Relaxed structures from a DFT study of these cases:
- (cyclopentadienyl)tris(dimethylamido)zirconium adsorbed on a full inhibitor layer of aniline (bound by aniline → C6H6N* + ½ H2; 2.0 per nm²) on bare W(110)
- the reaction ZrCp(NMe2)3 → C11H22N3Zr* + H* (by C-H scission; ZrCp(NMe2)3 = (cyclopentadienyl)tris(dimethylamido)zirconium) at a full inhibitor layer of aniline (bound by aniline → C6H6N* + ½ H2; 2.0 per nm²) on bare W(110)
- (cyclopentadienyl)tris(dimethylamido)zirconium adsorbed on a full inhibitor layer of aniline (bound by aniline → C6H6N* + ½ H2; 2.0 per nm²), less one molecule per cell, on bare W(110)
- the reaction ZrCp(NMe2)3 → C11H22N3Zr* + H* (by C-H scission; ZrCp(NMe2)3 = (cyclopentadienyl)tris(dimethylamido)zirconium) at a full inhibitor layer of aniline (bound by aniline → C6H6N* + ½ H2; 2.0 per nm²), less one molecule per cell, on bare W(110)

They can include metastable forms and reference structures, such as a clean host or a free molecule. Learned potentials proposed many of the starting structures, and made any amorphous part.

A slab (C29H41N6W84Zr), relaxed in r2SCAN+rVV10 with the first 42 atoms held:
161
Lattice="12.9382 0 0 -5.9863 11.47 0 0 0 27.5" pbc="T T F"
W 3.862 0.273 6
W 11.586 0.819 6
W 6.373 1.365 6
W 1.159 1.912 6
W 8.883 2.458 6
W 3.669 3.004 6
W -1.545 3.55 6
W 6.179 4.096 6
W 0.965 4.643 6
W 8.69 5.189 6
W 3.476 5.735 6
W -1.738 6.281 6
W 5.986 6.827 6
W 0.772 7.374 6
W 8.497 7.92 6
W 3.283 8.466 6
W -1.931 9.012 6
W 5.793 9.558 6
W 0.579 10.104 6
W -4.635 10.651 6
W 3.09 11.197 6
W 0 0 8.235
W 7.724 0.546 8.235
W 2.51 1.092 8.235
W 10.235 1.639 8.235
W 5.021 2.185 8.235
W -0.193 2.731 8.235
W 7.531 3.277 8.235
W 2.317 3.823 8.235
W 10.042 4.37 8.235
W 4.828 4.916 8.235
W -0.386 5.462 8.235
W 7.338 6.008 8.235
W 2.124 6.554 8.235
W -3.09 7.101 8.235
W 4.635 7.647 8.235
W -0.579 8.193 8.235
W 7.145 8.739 8.235
W 1.931 9.285 8.235
W -3.283 9.832 8.235
W 4.441 10.378 8.235
W -0.772 10.924 8.235
W 6.377 1.341 10.447
W 8.87 2.477 10.439
W -1.715 6.275 10.448
W 3.851 0.262 10.5
W 11.591 0.832 10.478
W 1.174 1.906 10.507
W 3.688 3.007 10.507
W -1.563 3.546 10.476
W 6.182 4.082 10.464
W 0.943 4.629 10.452
W 8.691 5.216 10.456
W 3.477 5.723 10.479
W 5.965 6.816 10.484
W 0.774 7.378 10.456
W 8.481 7.948 10.451
W 3.298 8.485 10.469
W -1.952 8.995 10.489
W 5.794 9.583 10.495
W 0.574 10.087 10.467
W -4.636 10.664 10.483
W 3.101 11.208 10.475
W 7.508 3.272 12.53
W 7.696 0.525 12.599
W -0.43 5.449 12.635
W 7.368 5.971 12.647
W 2.143 6.582 12.578
W -3.097 7.007 12.615
W 7.15 8.723 12.596
W 1.982 9.284 12.624
W -0.723 10.869 12.6
W 2.562 1.046 12.717
W 10.162 1.657 12.692
W 5.035 2.142 12.684
W 2.23 3.923 12.712
W 10.08 4.375 12.701
W 4.673 7.645 12.657
W -0.498 8.148 12.684
W 4.459 10.379 12.702
W 0.021 0.022 12.759
W -0.188 2.751 12.752
W 4.958 4.893 12.815
W -3.272 9.861 12.803
N 3.766 1.844 14.404
N 9.964 3.096 14.444
N -0.559 6.861 14.408
C 8.653 7.128 14.528
C 3.775 3.258 14.637
C 2.598 5.428 14.574
C 3.976 6.054 14.57
C -1.84 7.44 14.622
C -4.42 8.613 14.585
C 10.948 2.126 14.723
C 10.46 0.754 14.798
C 2.516 3.965 14.821
C -2.971 6.55 14.754
C 5.481 11.157 14.753
C 0.332 1.404 14.896
C -0.596 2.517 14.908
H 9.089 2.892 14.92
H 7.804 6.53 14.901
H 4.019 7.125 14.85
C -1.977 8.869 14.906
C 12.858 0.033 14.97
C 5.027 3.88 14.99
H 7.541 8.955 14.961
C -3.287 9.429 15.011
C 5.103 5.283 15.065
H 1.838 5.977 15.14
H 0.138 7.107 15.107
H 5.189 10.174 15.135
H 4.165 1.291 15.161
H 1.344 1.601 15.232
H -2.831 5.571 15.199
H 5.851 3.26 15.317
H 9.544 0.569 15.355
H -1.145 9.382 15.374
H -0.382 3.383 15.528
H 5.953 5.777 15.513
H 1.769 8.671 15.504
H -5.412 10.808 15.475
H 0.194 11.013 15.459
H 1.816 3.595 15.566
H -3.433 10.323 15.604
H 2.689 10.093 15.992
H 7.471 1.765 16.079
C 5.994 0.137 16.348
H 3.322 8.483 16.344
C 2.4 9.087 16.318
C 6.688 1.32 16.678
H 10.365 1.938 17.37
H 0.595 7.349 17.358
H -1.593 10.499 17.442
C -0.92 11.344 17.391
N 1.744 9.114 17.601
H 5.057 11.126 17.666
C 6.195 1.794 17.918
C 1.341 7.801 18.036
H 8.831 2.515 18.053
H 2.196 7.107 18.073
C 9.67 1.84 18.218
N 9.221 0.474 18.378
C 5.19 0.903 18.354
H 6.522 2.68 18.442
Zr 1.403 10.994 18.385
C 4.382 11.059 18.534
H 4.064 10.018 18.636
H 0.9 7.845 19.034
H 10.208 2.188 19.113
H 4.625 0.985 19.27
H 4.968 11.321 19.427
H -0.881 9.728 19.892
N 0.998 10.553 20.355
C -0.266 9.981 20.761
H 2.765 11.322 21.175
H -0.123 9.055 21.337
H -0.849 10.67 21.394
C 1.817 10.89 21.499
H 2.038 10.001 22.109
H 7.306 0.148 22.159

A slab (C29H41N6W84Zr), relaxed in r2SCAN+rVV10 with the first 42 atoms held:
161
Lattice="12.9382 0 0 -5.9863 11.47 0 0 0 27.5" pbc="T T F"
W 3.862 0.273 6
W 11.586 0.819 6
W 6.373 1.365 6
W 1.159 1.912 6
W 8.883 2.458 6
W 3.669 3.004 6
W -1.545 3.55 6
W 6.179 4.096 6
W 0.965 4.643 6
W 8.69 5.189 6
W 3.476 5.735 6
W -1.738 6.281 6
W 5.986 6.827 6
W 0.772 7.374 6
W 8.497 7.92 6
W 3.283 8.466 6
W -1.931 9.012 6
W 5.793 9.558 6
W 0.579 10.104 6
W -4.635 10.651 6
W 3.09 11.197 6
W 0 0 8.235
W 7.724 0.546 8.235
W 2.51 1.092 8.235
W 10.235 1.639 8.235
W 5.021 2.185 8.235
W -0.193 2.731 8.235
W 7.531 3.277 8.235
W 2.317 3.823 8.235
W 10.042 4.37 8.235
W 4.828 4.916 8.235
W -0.386 5.462 8.235
W 7.338 6.008 8.235
W 2.124 6.554 8.235
W -3.09 7.101 8.235
W 4.635 7.647 8.235
W -0.579 8.193 8.235
W 7.145 8.739 8.235
W 1.931 9.285 8.235
W -3.283 9.832 8.235
W 4.441 10.378 8.235
W -0.772 10.924 8.235
W 6.377 1.341 10.445
W 8.869 2.476 10.437
W -1.715 6.275 10.448
W 3.851 0.262 10.499
W 11.591 0.831 10.478
W 1.174 1.907 10.506
W 3.688 3.008 10.508
W -1.562 3.546 10.476
W 6.182 4.082 10.464
W 0.943 4.628 10.453
W 8.692 5.215 10.456
W 3.477 5.724 10.479
W 5.965 6.816 10.485
W 0.774 7.378 10.456
W 8.481 7.948 10.45
W 3.298 8.486 10.471
W -1.952 8.995 10.487
W 5.795 9.583 10.496
W 0.573 10.086 10.467
W -4.636 10.664 10.482
W 3.1 11.208 10.476
W 7.509 3.271 12.528
W 7.694 0.525 12.598
W -0.429 5.448 12.635
W 7.37 5.971 12.647
W 2.143 6.584 12.577
W -3.097 7.005 12.616
W 7.153 8.721 12.598
W 1.982 9.284 12.626
W -0.723 10.87 12.599
W 2.563 1.048 12.715
W 10.161 1.655 12.689
W 5.037 2.141 12.683
W 2.23 3.924 12.713
W 10.082 4.374 12.699
W 4.674 7.645 12.66
W -0.501 8.149 12.685
W 4.461 10.381 12.708
W 0.025 0.02 12.757
W -0.187 2.75 12.755
W 4.959 4.89 12.814
W -3.27 9.862 12.803
N 3.767 1.846 14.402
N 9.969 3.09 14.44
N -0.553 6.86 14.406
C 8.659 7.136 14.534
C 3.78 3.26 14.637
C 2.606 5.433 14.573
C 3.987 6.054 14.565
C -1.832 7.444 14.619
C -4.412 8.621 14.589
C 10.954 2.12 14.715
C 5.493 11.151 14.749
C 10.467 0.743 14.789
C 2.52 3.97 14.821
C -2.964 6.558 14.757
H 4.035 7.127 14.838
C 0.34 1.404 14.892
C -0.593 2.514 14.91
H 9.096 2.892 14.921
H 7.812 6.539 14.911
C -1.963 8.877 14.895
C 12.87 0.031 14.965
C 5.033 3.878 14.992
H 7.553 8.965 14.971
C -3.275 9.438 15.005
C 5.111 5.282 15.064
H 1.85 5.984 15.142
H 0.147 7.109 15.099
H 5.206 10.169 15.136
H 4.162 1.291 15.16
H 1.351 1.604 15.227
H -2.824 5.578 15.2
H 5.856 3.256 15.32
H 9.557 0.552 15.352
H -1.133 9.386 15.375
H 0.236 11.019 15.435
H -0.384 3.377 15.535
H 5.964 5.774 15.51
H 1.784 8.669 15.52
H -5.4 10.81 15.475
H 1.822 3.603 15.568
H -3.421 10.326 15.607
H 7.69 1.679 15.985
H 2.89 9.905 16.12
C 6.073 0.193 16.296
C 2.401 8.964 16.395
H 3.195 8.206 16.499
C 6.865 1.327 16.589
C 5.1 0.068 17.322
H 0.263 7.526 17.253
H 10.567 1.7 17.416
H -1.625 10.751 17.404
N 1.643 9.099 17.615
H 5.127 10.877 17.722
C 6.388 1.902 17.79
C 1.007 7.863 17.998
H 9.058 2.366 18.069
H 1.742 7.049 18.101
C 5.298 1.127 18.24
C 9.848 1.636 18.247
H 6.783 2.778 18.283
Zr 1.386 11.014 18.34
N 9.309 0.299 18.379
H 4.04 9.796 18.615
C 4.413 10.822 18.559
H 0.489 7.98 18.952
H 4.725 1.308 19.136
H 10.384 1.943 19.158
H 4.979 11.028 19.481
H -1.372 10.656 20.132
N 0.721 10.535 20.233
H 2.752 10.226 20.711
C -0.579 10.459 20.854
C 1.764 10.177 21.177
H -0.758 9.459 21.277
H 1.626 9.153 21.557
H -0.682 11.178 21.682
H 1.779 10.852 22.046

A slab (C29H41N6W84Zr), relaxed in r2SCAN+rVV10 with the first 42 atoms held:
161
Lattice="12.9382 0 0 -5.9863 11.47 0 0 0 27.5" pbc="T T F"
W 3.862 0.273 6
W 11.586 0.819 6
W 6.373 1.365 6
W 1.159 1.912 6
W 8.883 2.458 6
W 3.669 3.004 6
W -1.545 3.55 6
W 6.179 4.096 6
W 0.965 4.643 6
W 8.69 5.189 6
W 3.476 5.735 6
W -1.738 6.281 6
W 5.986 6.827 6
W 0.772 7.374 6
W 8.497 7.92 6
W 3.283 8.466 6
W -1.931 9.012 6
W 5.793 9.558 6
W 0.579 10.104 6
W -4.635 10.651 6
W 3.09 11.197 6
W 0 0 8.235
W 7.724 0.546 8.235
W 2.51 1.092 8.235
W 10.235 1.639 8.235
W 5.021 2.185 8.235
W -0.193 2.731 8.235
W 7.531 3.277 8.235
W 2.317 3.823 8.235
W 10.042 4.37 8.235
W 4.828 4.916 8.235
W -0.386 5.462 8.235
W 7.338 6.008 8.235
W 2.124 6.554 8.235
W -3.09 7.101 8.235
W 4.635 7.647 8.235
W -0.579 8.193 8.235
W 7.145 8.739 8.235
W 1.931 9.285 8.235
W -3.283 9.832 8.235
W 4.441 10.378 8.235
W -0.772 10.924 8.235
W 6.379 1.341 10.449
W 8.871 2.473 10.444
W 0.945 4.633 10.446
W -1.714 6.272 10.443
W 8.476 7.946 10.442
W 3.851 0.263 10.49
W 11.59 0.831 10.474
W 1.176 1.907 10.496
W 3.692 3.009 10.498
W -1.562 3.547 10.476
W 6.183 4.082 10.461
W 8.694 5.214 10.452
W 3.475 5.728 10.478
W 5.963 6.813 10.481
W 0.784 7.396 10.468
W 3.3 8.485 10.482
W -1.957 8.997 10.481
W 5.787 9.582 10.495
W 0.574 10.088 10.476
W -4.634 10.663 10.478
W 3.089 11.19 10.502
W 7.512 3.28 12.533
W 7.699 0.564 12.615
W -0.423 5.456 12.633
W 7.374 5.968 12.641
W 2.146 6.599 12.582
W -3.094 7.01 12.599
W 4.678 7.641 12.644
W 7.153 8.712 12.591
W -0.751 10.913 12.584
W 0.041 0.024 12.74
W 2.565 1.049 12.702
W 10.182 1.658 12.685
W 5.024 2.155 12.684
W -0.171 2.76 12.734
W 2.253 3.917 12.691
W 10.083 4.376 12.711
W -0.52 8.146 12.66
W 4.49 10.398 12.705
W 4.978 4.904 12.817
W 1.992 9.289 12.844
W -3.288 9.841 12.798
H 0.244 9.552 13.664
N 3.763 1.818 14.408
N 10.011 3.075 14.445
N -0.569 6.866 14.389
C 2.634 5.407 14.534
C 8.632 7.1 14.493
C 3.785 3.228 14.643
C 4.01 6.028 14.576
C -1.858 7.423 14.615
C -4.464 8.582 14.586
C 11.028 2.133 14.699
C -2.984 6.519 14.721
C 5.595 11.171 14.744
C 10.566 0.754 14.765
C 2.532 3.952 14.8
C 0.416 1.436 14.858
C -0.526 2.541 14.889
H 9.148 2.833 14.926
H 7.79 6.48 14.855
H 4.044 7.093 14.859
C -2.032 8.836 14.94
C 0.021 0.063 14.953
C 5.046 3.84 14.983
H 1.857 5.984 15.049
H 7.5 8.914 14.98
C -3.333 9.385 15.026
C 2.211 9.853 15.006
H 6.673 0.022 15.132
C 5.132 5.248 15.065
H 0.127 7.097 15.104
H 5.32 10.197 15.139
H 4.142 1.253 15.162
H 1.428 1.644 15.182
H -2.848 5.545 15.18
H 9.65 0.572 15.307
H 5.877 3.217 15.297
H -1.207 9.385 15.382
H -5.3 10.844 15.449
H -0.318 3.407 15.509
H 1.81 3.596 15.529
H 5.982 5.73 15.525
H -3.484 10.292 15.594
C 1.525 10.978 15.597
H 3.891 8.697 15.931
C 3.174 9.504 16.012
H 5.428 0.608 16.826
H -0.278 5.333 16.812
H -2.195 11.376 16.836
C 2.132 11.366 16.819
H 2.119 5.324 17.109
H -1.207 6.794 17.138
C 3.164 10.441 17.083
N 0.886 7.052 17.225
C -0.304 6.249 17.423
H 2.982 6.829 17.383
Zr 1.097 9.148 17.438
C -1.246 11.45 17.392
H 7.818 0.714 17.461
C 2.058 6.291 17.626
N -0.67 10.156 17.641
H -2.455 9.026 17.88
H 3.83 10.449 17.935
H 4.505 0.5 18.334
C -1.557 9.325 18.44
H -0.415 5.933 18.474
H 2.059 6.083 18.708
H -1.048 8.408 18.764
H 3.321 7.991 19.241
N 1.649 9.263 19.442
H -1.878 9.845 19.354
C 2.883 8.7 19.945
H 0.242 10.721 19.998
H 3.637 9.483 20.139
C 1.181 10.292 20.346
H 1.911 11.113 20.444
H 2.727 8.166 20.894
H 1.021 9.889 21.357

A slab (C29H41N6W84Zr), relaxed in r2SCAN+rVV10 with the first 42 atoms held:
161
Lattice="12.9382 0 0 -5.9863 11.47 0 0 0 27.5" pbc="T T F"
W 3.862 0.273 6
W 11.586 0.819 6
W 6.373 1.365 6
W 1.159 1.912 6
W 8.883 2.458 6
W 3.669 3.004 6
W -1.545 3.55 6
W 6.179 4.096 6
W 0.965 4.643 6
W 8.69 5.189 6
W 3.476 5.735 6
W -1.738 6.281 6
W 5.986 6.827 6
W 0.772 7.374 6
W 8.497 7.92 6
W 3.283 8.466 6
W -1.931 9.012 6
W 5.793 9.558 6
W 0.579 10.104 6
W -4.635 10.651 6
W 3.09 11.197 6
W 0 0 8.235
W 7.724 0.546 8.235
W 2.51 1.092 8.235
W 10.235 1.639 8.235
W 5.021 2.185 8.235
W -0.193 2.731 8.235
W 7.531 3.277 8.235
W 2.317 3.823 8.235
W 10.042 4.37 8.235
W 4.828 4.916 8.235
W -0.386 5.462 8.235
W 7.338 6.008 8.235
W 2.124 6.554 8.235
W -3.09 7.101 8.235
W 4.635 7.647 8.235
W -0.579 8.193 8.235
W 7.145 8.739 8.235
W 1.931 9.285 8.235
W -3.283 9.832 8.235
W 4.441 10.378 8.235
W -0.772 10.924 8.235
W 6.379 1.341 10.449
W 8.871 2.474 10.443
W 0.945 4.633 10.447
W -1.715 6.273 10.443
W 8.476 7.946 10.441
W 3.851 0.263 10.491
W 11.589 0.831 10.475
W 1.177 1.907 10.496
W 3.693 3.009 10.499
W -1.561 3.547 10.476
W 6.184 4.082 10.461
W 8.694 5.213 10.453
W 3.475 5.728 10.477
W 5.963 6.813 10.48
W 0.784 7.397 10.467
W 3.299 8.485 10.482
W -1.957 8.997 10.481
W 5.787 9.583 10.494
W 0.573 10.088 10.477
W -4.634 10.663 10.477
W 3.089 11.19 10.502
W 7.513 3.281 12.533
W 7.698 0.565 12.613
W -0.422 5.457 12.632
W 7.374 5.968 12.642
W 2.145 6.599 12.58
W -3.094 7.009 12.598
W 4.678 7.64 12.643
W 7.15 8.712 12.589
W -0.749 10.911 12.588
W 0.045 0.023 12.738
W 2.567 1.049 12.703
W 10.18 1.66 12.684
W 5.028 2.153 12.684
W -0.171 2.76 12.735
W 2.251 3.919 12.692
W 10.085 4.376 12.712
W -0.518 8.147 12.66
W 4.489 10.4 12.709
W 4.977 4.901 12.816
W 1.994 9.289 12.844
W -3.286 9.841 12.798
H 0.25 9.548 13.673
N 3.764 1.823 14.405
N 10.018 3.071 14.443
N -0.571 6.865 14.39
C 2.633 5.411 14.532
C 8.631 7.092 14.491
C 3.785 3.233 14.642
C 4.01 6.031 14.573
C -1.862 7.419 14.615
C -4.466 8.574 14.581
C 11.04 2.13 14.689
C -2.985 6.512 14.721
C 5.609 11.168 14.742
C 10.577 0.749 14.758
C 2.53 3.956 14.801
C 0.426 1.435 14.86
C -0.517 2.538 14.889
H 9.161 2.831 14.935
H 7.788 6.473 14.853
H 4.043 7.095 14.855
C -2.036 8.832 14.933
C 0.033 0.062 14.952
C 5.044 3.845 14.987
H 1.856 5.989 15.045
H 7.494 8.905 14.967
C -3.338 9.379 15.023
C 2.249 9.852 15.004
C 5.13 5.252 15.067
H 0.125 7.112 15.095
H 5.335 10.195 15.138
H 6.733 0.036 15.155
H 4.134 1.257 15.162
H 1.438 1.643 15.185
H -2.848 5.537 15.178
H 9.667 0.57 15.309
H 5.874 3.221 15.303
H -1.219 9.378 15.39
H -5.287 10.842 15.444
H -0.312 3.403 15.511
H 1.814 3.603 15.539
H 5.979 5.735 15.527
H -3.486 10.283 15.597
C 1.579 10.977 15.613
H 3.914 8.662 15.911
C 3.21 9.479 15.999
H 5.422 0.56 16.697
H -0.122 5.315 16.738
C 2.199 11.347 16.834
H -2.222 11.403 16.863
H 2.35 5.512 17.048
C 3.218 10.401 17.083
H -1.148 6.682 17.18
N 0.915 7.063 17.34
C -1.224 11.438 17.333
C -0.217 6.167 17.429
Zr 1.13 9.143 17.43
H 7.9 0.703 17.472
N -0.686 10.123 17.547
H 3.01 7.044 17.626
C 2.147 6.372 17.697
H 3.888 10.378 17.93
H -2.5 9.12 18
H 4.635 0.514 18.281
H -0.319 5.747 18.443
C -1.53 9.368 18.458
H 2.11 6 18.732
H -1.062 8.416 18.738
N 1.655 9.227 19.448
H -1.72 9.919 19.39
H 2.437 11.186 19.525
H 0.833 7.334 19.885
C 2.191 10.353 20.182
C 1.296 8.183 20.388
H 3.105 10.078 20.735
H 2.175 7.811 20.939
H 1.472 10.725 20.929
H 0.583 8.551 21.143

A slab (C23H35N5W84Zr), relaxed in r2SCAN+rVV10 with the first 42 atoms held:
148
Lattice="12.9382 0 0 -5.9863 11.47 0 0 0 27.5" pbc="T T F"
W 3.862 0.273 6
W 11.586 0.819 6
W 6.373 1.365 6
W 1.159 1.912 6
W 8.883 2.458 6
W 3.669 3.004 6
W -1.545 3.55 6
W 6.179 4.096 6
W 0.965 4.643 6
W 8.69 5.189 6
W 3.476 5.735 6
W -1.738 6.281 6
W 5.986 6.827 6
W 0.772 7.374 6
W 8.497 7.92 6
W 3.283 8.466 6
W -1.931 9.012 6
W 5.793 9.558 6
W 0.579 10.104 6
W -4.635 10.651 6
W 3.09 11.197 6
W 0 0 8.235
W 7.724 0.546 8.235
W 2.51 1.092 8.235
W 10.235 1.639 8.235
W 5.021 2.185 8.235
W -0.193 2.731 8.235
W 7.531 3.277 8.235
W 2.317 3.823 8.235
W 10.042 4.37 8.235
W 4.828 4.916 8.235
W -0.386 5.462 8.235
W 7.338 6.008 8.235
W 2.124 6.554 8.235
W -3.09 7.101 8.235
W 4.635 7.647 8.235
W -0.579 8.193 8.235
W 7.145 8.739 8.235
W 1.931 9.285 8.235
W -3.283 9.832 8.235
W 4.441 10.378 8.235
W -0.772 10.924 8.235
W 6.381 1.345 10.439
W 8.871 2.478 10.437
W 0.935 4.638 10.446
W 3.864 0.284 10.475
W 11.592 0.827 10.473
W 1.169 1.905 10.498
W 3.683 3.011 10.502
W -1.569 3.551 10.476
W 6.182 4.079 10.457
W 8.707 5.218 10.474
W 3.465 5.727 10.476
W -1.727 6.293 10.498
W 5.966 6.815 10.484
W 0.767 7.384 10.467
W 8.5 7.915 10.469
W 3.293 8.475 10.478
W -1.937 8.989 10.487
W 5.801 9.57 10.504
W 0.576 10.081 10.466
W -4.625 10.661 10.465
W 3.1 11.203 10.477
W 7.495 3.258 12.525
W 7.698 0.545 12.593
W -0.441 5.482 12.647
W 7.355 5.98 12.598
W 2.091 6.576 12.589
W 7.166 8.694 12.597
W 1.986 9.299 12.615
W -3.274 9.852 12.579
W -0.741 10.908 12.573
W 2.568 1.056 12.708
W 10.172 1.651 12.67
W 5.028 2.159 12.681
W -0.182 2.737 12.718
W 2.221 3.911 12.692
W 10.094 4.397 12.694
W 4.656 7.631 12.658
W 4.483 10.378 12.717
W 4.938 4.885 12.805
W -3.095 7.126 12.849
W -0.588 8.171 12.805
W -5.94 11.443 12.762
N 3.791 1.828 14.413
N 9.978 3.069 14.416
C 2.603 5.387 14.537
C 3.801 3.238 14.647
C 3.961 6.043 14.567
C 10.968 2.103 14.698
H -0.208 10.958 14.666
C 5.509 11.128 14.735
C 10.485 0.727 14.772
C 2.529 3.931 14.795
H 1.769 9.61 14.8
C 0.354 1.375 14.906
C -0.573 2.484 14.867
H 9.104 2.843 14.886
H 3.987 7.111 14.862
H 7.519 8.288 14.927
C 12.886 0.007 14.979
C 5.039 3.881 15.006
H 7.782 5.732 15.01
H 1.791 5.917 15.038
N -0.225 8.851 14.993
C 5.097 5.288 15.058
N -3.61 7.191 15.073
H -3.941 9.278 15.126
H -1.824 10.239 15.102
H 5.215 10.151 15.131
H 4.184 1.272 15.166
H 1.365 1.582 15.239
H 9.567 0.54 15.324
H 5.884 3.277 15.321
H 1.631 7.875 15.266
C -0.752 10.178 15.286
H -0.342 3.396 15.403
C 8.513 8.346 15.434
C 1.178 8.853 15.393
H 1.828 3.557 15.536
H 9.336 5.131 15.524
H 5.929 5.805 15.509
H -5.385 10.772 15.471
C 8.675 5.993 15.607
Zr -1.501 7.171 15.648
H -0.542 10.494 16.316
H 1.313 9.181 16.433
H 8.313 8.385 16.511
H 8.365 6.13 16.649
N -0.725 5.558 16.661
H 10.566 4.24 16.782
H 1.107 6.582 16.95
H -2.602 9.4 17.025
H 1.213 4.816 17.085
C -1.458 4.489 17.318
C 0.578 5.688 17.289
H -0.856 3.573 17.376
C -2.156 8.577 17.569
H -0.077 9.336 17.956
H 8.982 7.377 18.174
C -0.868 8.641 18.193
H -1.717 4.783 18.343
C -2.912 7.613 18.313
H 0.467 5.784 18.376
C -2.106 7.106 19.327
C -0.848 7.74 19.256
H -0.007 7.554 19.909
H -2.396 6.356 20.049

A slab (C23H35N5W84Zr), relaxed in r2SCAN+rVV10 with the first 42 atoms held:
148
Lattice="12.9382 0 0 -5.9863 11.47 0 0 0 27.5" pbc="T T F"
W 3.862 0.273 6
W 11.586 0.819 6
W 6.373 1.365 6
W 1.159 1.912 6
W 8.883 2.458 6
W 3.669 3.004 6
W -1.545 3.55 6
W 6.179 4.096 6
W 0.965 4.643 6
W 8.69 5.189 6
W 3.476 5.735 6
W -1.738 6.281 6
W 5.986 6.827 6
W 0.772 7.374 6
W 8.497 7.92 6
W 3.283 8.466 6
W -1.931 9.012 6
W 5.793 9.558 6
W 0.579 10.104 6
W -4.635 10.651 6
W 3.09 11.197 6
W 0 0 8.235
W 7.724 0.546 8.235
W 2.51 1.092 8.235
W 10.235 1.639 8.235
W 5.021 2.185 8.235
W -0.193 2.731 8.235
W 7.531 3.277 8.235
W 2.317 3.823 8.235
W 10.042 4.37 8.235
W 4.828 4.916 8.235
W -0.386 5.462 8.235
W 7.338 6.008 8.235
W 2.124 6.554 8.235
W -3.09 7.101 8.235
W 4.635 7.647 8.235
W -0.579 8.193 8.235
W 7.145 8.739 8.235
W 1.931 9.285 8.235
W -3.283 9.832 8.235
W 4.441 10.378 8.235
W -0.772 10.924 8.235
W 6.388 1.352 10.429
W 8.871 2.473 10.438
W 3.862 0.286 10.469
W 11.594 0.823 10.477
W 1.169 1.901 10.501
W 3.683 3.014 10.504
W -1.57 3.546 10.472
W 6.177 4.075 10.458
W 0.935 4.64 10.452
W 8.704 5.213 10.468
W 3.46 5.725 10.476
W -1.734 6.299 10.496
W 5.965 6.815 10.478
W 0.756 7.384 10.467
W 8.506 7.921 10.479
W 3.287 8.471 10.478
W -1.94 8.994 10.499
W 5.812 9.57 10.504
W 0.58 10.076 10.462
W -4.619 10.653 10.484
W 3.103 11.204 10.474
W 7.49 3.248 12.527
W 7.703 0.549 12.601
W -0.454 5.462 12.62
W 7.342 5.964 12.569
W 2.07 6.597 12.599
W 4.638 7.613 12.637
W 7.185 8.694 12.602
W 1.973 9.288 12.613
W -3.247 9.837 12.643
W -0.73 10.919 12.559
W 2.563 1.072 12.688
W 10.184 1.658 12.683
W 5.029 2.138 12.678
W -0.179 2.73 12.726
W 2.215 3.93 12.706
W 10.086 4.391 12.672
W 4.506 10.369 12.713
W 4.931 4.882 12.813
W -5.951 11.45 12.789
W -3.131 7.088 12.867
W -0.592 8.166 12.855
H 2.768 10.564 13.719
N 3.774 1.862 14.403
N 9.976 3.11 14.414
C 2.593 5.429 14.546
C -1.286 9.859 14.458
C 3.783 3.276 14.636
C 3.963 6.069 14.564
C 10.964 2.15 14.721
H 7.042 7.756 14.69
C 10.482 0.787 14.807
C 2.509 3.97 14.809
H 3.993 7.141 14.844
H -0.773 10.809 14.768
C 5.494 11.176 14.76
C 0.351 1.42 14.888
C -0.574 2.532 14.87
H 9.097 2.878 14.875
H -2.308 9.897 14.895
C 12.879 0.048 14.985
C 5.024 3.904 15.011
H 7.891 5.28 15.022
N -0.51 8.71 14.953
H 1.265 9.851 14.991
C 5.093 5.309 15.063
H 1.801 5.988 15.052
N 9.033 7.087 15.063
H -4.695 9.038 15.052
H 4.142 1.31 15.172
H 1.363 1.624 15.217
H 5.202 10.21 15.176
H 9.549 0.598 15.334
H 5.862 3.29 15.326
C 7.94 8.023 15.309
H -0.336 3.447 15.398
H 5.938 5.818 15.501
H -5.403 10.835 15.524
H 1.824 3.599 15.568
H 9.518 5.109 15.574
C 8.666 5.785 15.629
H 1.417 8.207 15.611
C 0.759 9.076 15.583
Zr -1.902 7.34 15.929
H 7.591 7.999 16.349
N -1.031 5.562 16.626
H 0.625 9.465 16.598
H 8.309 5.874 16.665
H 10.428 4.057 16.813
H 0.737 6.713 16.808
H -3.859 9.813 16.926
H 0.97 4.976 16.968
H -1.269 10.363 17.134
C 0.281 5.799 17.199
C -1.627 4.436 17.322
H -0.918 3.602 17.389
C -3.117 9.178 17.383
C -1.754 9.476 17.51
C -3.349 7.931 18.022
H 8.634 7.446 18.15
C -1.132 8.422 18.216
H 0.241 5.896 18.297
H -1.908 4.692 18.357
H -0.088 8.361 18.483
C -2.126 7.481 18.551
H -1.973 6.571 19.11
